Relaxed structures: Fd-3m Ti2C(100) on Fm-3m TiC(100)

1 cell of Ti2C(100) on 4 of TiC(100), with [01-1] along [011]; the film is strained by +0.5% and +0.5% in the plane and −0.5% along its normal. The learned potential PET-MAD placed the film on the substrate, for up to three pairs of terminations. DFT then relaxed up to 6 Å on each side of the interface, with the rest of the substrate held and the rest of the film rigid, and the same atoms of each slab alone.

The interface (36 C and 48 Ti atoms), relaxed in r2SCAN+rVV10:
84
Lattice="6.1178 0 0 0 6.1178 0 0 0 38.4" pbc="T T F"
C 3.058 0 7.402
C 6.117 0 7.402
C 3.058 3.059 7.402
C 6.117 3.059 7.402
Ti 1.528 1.53 7.503
Ti 4.587 1.53 7.503
Ti 1.528 4.589 7.503
Ti 4.587 4.589 7.503
Ti 3.058 0.002 9.592
Ti 6.117 0.002 9.592
C 1.528 1.529 9.576
C 4.587 1.529 9.576
Ti 3.058 3.061 9.592
Ti 6.117 3.061 9.592
C 1.528 4.588 9.576
C 4.587 4.588 9.576
Ti 1.528 1.532 11.737
Ti 4.587 1.532 11.737
C 0 3.058 11.729
C 3.059 3.058 11.729
Ti 1.528 4.591 11.737
Ti 4.587 4.591 11.737
C 0 6.117 11.729
C 3.059 6.117 11.729
Ti 3.06 0.001 13.889
Ti 6.116 0.001 13.889
C 1.529 1.529 13.899
C 4.588 1.528 13.897
Ti 0 3.06 13.893
Ti 3.058 3.06 13.893
C 1.529 4.591 13.899
C 4.588 4.592 13.897
Ti 1.529 1.547 16.032
Ti 4.588 1.549 16.035
Ti 1.529 4.573 16.032
Ti 4.588 4.57 16.035
C 0.001 0.001 16.073
C 3.057 0.001 16.073
C 0.001 3.06 16.061
C 3.057 3.06 16.061
Ti 3.07 0.001 18.107
Ti 6.107 0.001 18.107
C 4.588 1.505 18.246
Ti 3.069 3.06 18.209
Ti 6.108 3.06 18.209
C 4.588 4.615 18.246
C 1.529 1.504 18.27
C 1.529 4.616 18.269
Ti 1.53 1.615 20.321
Ti 1.53 4.505 20.321
Ti 4.589 1.621 20.379
C 0.028 3.06 20.393
C 3.031 3.06 20.393
Ti 4.589 4.499 20.379
Ti 3.152 0.001 22.53
Ti 6.026 0.001 22.53
C 4.589 1.537 22.508
Ti 3.15 3.06 22.488
Ti 6.028 3.06 22.488
C 4.589 4.584 22.508
C 0 0.001 24.633
C 3.06 0.001 24.633
Ti 4.589 1.445 24.604
Ti 4.589 4.676 24.604
Ti 1.53 1.44 24.67
Ti 1.53 4.68 24.67
Ti 0.083 0.001 26.731
Ti 2.976 0.001 26.732
C 1.532 1.526 26.768
Ti 0.086 3.06 26.776
Ti 2.975 3.06 26.776
C 1.53 4.593 26.766
Ti 4.587 1.6 28.847
Ti 4.588 4.522 28.849
Ti 1.529 1.617 28.863
C 3.069 3.059 28.863
C 6.108 3.059 28.861
Ti 1.531 4.503 28.862
Ti 3.171 0.002 30.815
Ti 6.005 6.117 30.81
Ti 3.162 3.058 30.917
Ti 6.012 3.058 30.914
C 4.59 1.523 31.056
C 4.587 4.593 31.057

The strained slab of Fd-3m Ti2C(100) alone (12 C and 24 Ti atoms), relaxed in r2SCAN+rVV10:
36
Lattice="6.1178 0 0 0 6.1178 0 0 0 24" pbc="T T F"
C 0.019 3.061 6.587
C 3.046 3.061 6.587
Ti 4.592 1.639 6.75
Ti 1.532 1.662 6.815
Ti 1.532 4.46 6.815
Ti 4.592 4.483 6.75
Ti 3.158 0.002 8.816
Ti 6.025 0.002 8.816
C 4.591 1.545 8.809
Ti 3.129 3.061 8.77
Ti 6.053 3.061 8.77
C 4.591 4.576 8.809
C 0.001 0.002 10.919
C 3.064 0.002 10.92
Ti 4.591 1.445 10.892
Ti 4.591 4.676 10.892
Ti 1.533 1.437 10.96
Ti 1.533 4.685 10.959
Ti 0.086 0.002 13.019
Ti 2.978 0.002 13.02
C 1.534 1.527 13.056
Ti 0.088 3.061 13.065
Ti 2.977 3.061 13.065
C 1.533 4.594 13.054
Ti 4.59 1.601 15.136
C 6.11 3.06 15.149
Ti 4.59 4.523 15.137
Ti 1.532 1.618 15.151
C 3.071 3.06 15.151
Ti 1.533 4.503 15.151
Ti 3.173 0.003 17.103
Ti 6.007 0 17.098
Ti 3.165 3.058 17.205
Ti 6.015 3.059 17.203
C 4.593 1.524 17.344
C 4.589 4.594 17.346
